Relaxed crystal structures

KVO3 (Pnma), relaxed in r2SCAN:
{"group": "Pnma", "cell": {"a": 6.136, "b": 3.649, "c": 14.201}, "sites": [["K", "4c", 0.6145, 0.75, 0.1745], ["V", "4c", 0.084, 0.25, 0.0816], ["O", "4c", 0.9595, 0.25, 0.1854], ["O", "4c", 0.3472, 0.25, 0.0962], ["O", "4c", 0.9785, 0.25, 0.9491]]}

KVO3 (Cmcm), relaxed in r2SCAN:
{"group": "Cmcm", "cell": {"a": 6.386, "b": 14.87, "c": 3.7}, "sites": [["K", "4c", 0, 0.1845, 0.25], ["V", "4c", 0, 0.4159, 0.25], ["O", "4c", 0, 0.5485, 0.25], ["O", "8g", 0.2083, 0.3508, 0.25]]}

NaVO3 (P21/m), no spin, relaxed in r2SCAN:
{"group": "P2_1/m", "cell": {"a": 5.458, "b": 3.598, "c": 7.827, "beta": 110.54}, "sites": [["Na", "2e", 0.7643, 0.75, 0.3289], ["V", "2e", 0.149, 0.25, 0.1693], ["O", "2e", 0.0698, 0.25, 0.3548], ["O", "2e", 0.4671, 0.25, 0.2269], ["O", "2e", 0.0486, 0.75, 0.1013]]}

CsVO3 (Imma), relaxed in r2SCAN:
{"group": "Imma", "cell": {"a": 3.726, "b": 7.248, "c": 15.085}, "sites": [["Cs", "4e", 0, 0.25, 0.054], ["V", "4e", 0, 0.25, 0.668], ["O", "4e", 0, 0.25, 0.7982], ["O", "8h", 0, 0.0663, 0.6037]]}

TlVO3 (Cm), relaxed in r2SCAN:
{"group": "Cm", "cell": {"a": 21.813, "b": 3.622, "c": 8.406, "beta": 102.42}, "sites": [["Tl", "2a", 0, 0, 0], ["Tl", "2a", 0.4133, 0, 0.5565], ["Tl", "2a", 0.5513, 0, 0.3785], ["Tl", "2a", 0.7316, 0, 0.481], ["V", "2a", 0.3403, 0, 0.8917], ["V", "2a", 0.6638, 0, 0.0309], ["V", "2a", 0.8512, 0, 0.1953], ["V", "2a", 0.1111, 0, 0.73], ["O", "2a", 0.829, 0, -0.0578], ["O", "2a", 0.1573, 0, 0.959], ["O", "2a", 0.3351, 0, 0.1307], ["O", "2a", 0.6308, 0, 0.7841], ["O", "2a", 0.4157, 0, 0.8774], ["O", "2a", 0.6139, 0, 0.1543], ["O", "2a", 0.2989, 0, 0.7021], ["O", "2a", 0.7346, 0, 0.1421], ["O", "2a", 0.9282, 0, 0.231], ["O", "2a", 0.0342, 0, 0.6972], ["O", "2a", 0.838, 0, 0.3861], ["O", "2a", 0.1294, 0, 0.5454]]}

NaVO3 (Cm), no spin, relaxed in r2SCAN:
{"group": "Cm", "cell": {"a": 17.757, "b": 3.514, "c": 8.051, "beta": 102.01}, "sites": [["Na", "2a", 0.0237, 0, 0.9784], ["Na", "2a", 0.4568, 0, 0.6192], ["Na", "2a", 0.5787, 0, 0.3291], ["Na", "2a", 0.7646, 0, 0.5195], ["V", "2a", 0.3486, 0, 0.9116], ["V", "2a", 0.6987, 0, 0.0367], ["V", "2a", 0.893, 0, 0.252], ["V", "2a", 0.1473, 0, 0.6992], ["O", "2a", 0.8335, 0, 0.9772], ["O", "2a", 0.2099, 0, 0.9622], ["O", "2a", 0.3693, 0, 0.1872], ["O", "2a", 0.6744, 0, 0.7553], ["O", "2a", 0.4392, 0, 0.8925], ["O", "2a", 0.6092, 0, 0.0652], ["O", "2a", 0.2993, 0, 0.7132], ["O", "2a", 0.7521, 0, 0.2286], ["O", "2a", 0.9862, 0, 0.2466], ["O", "2a", 0.0544, 0, 0.7021], ["O", "2a", 0.8917, 0, 0.4574], ["O", "2a", 0.1524, 0, 0.4946]]}

KVO3 (C2/m), no spin, relaxed in r2SCAN:
{"group": "C2/m", "cell": {"a": 15.972, "b": 3.637, "c": 12.672, "beta": 121.1}, "sites": [["K", "2a", 0, 0, 0], ["K", "2c", 0, 0, 0.5], ["K", "4i", 0.1343, 0, 0.8505], ["V", "4i", 0.3968, 0, 0.7124], ["V", "4i", 0.755, 0, 0.7497], ["O", "4i", 0.505, 0, 0.8445], ["O", "4i", 0.4155, 0, 0.5984], ["O", "4i", 0.7955, 0, 0.8992], ["O", "4i", 0.6349, 0, 0.6804], ["O", "4i", 0.862, 0, 0.7122], ["O", "4i", 0.2732, 0, 0.7212]]}

KVO3 (C2/m), relaxed in r2SCAN:
{"group": "C2/m", "cell": {"a": 15.972, "b": 3.637, "c": 12.672, "beta": 121.11}, "sites": [["K", "2a", 0, 0, 0], ["K", "2c", 0, 0, 0.5], ["K", "4i", 0.1343, 0, 0.8504], ["V", "4i", 0.3968, 0, 0.7125], ["V", "4i", 0.755, 0, 0.7497], ["O", "4i", 0.505, 0, 0.8445], ["O", "4i", 0.4155, 0, 0.5985], ["O", "4i", 0.7955, 0, 0.8991], ["O", "4i", 0.6349, 0, 0.6804], ["O", "4i", 0.862, 0, 0.7122], ["O", "4i", 0.2732, 0, 0.7212]]}
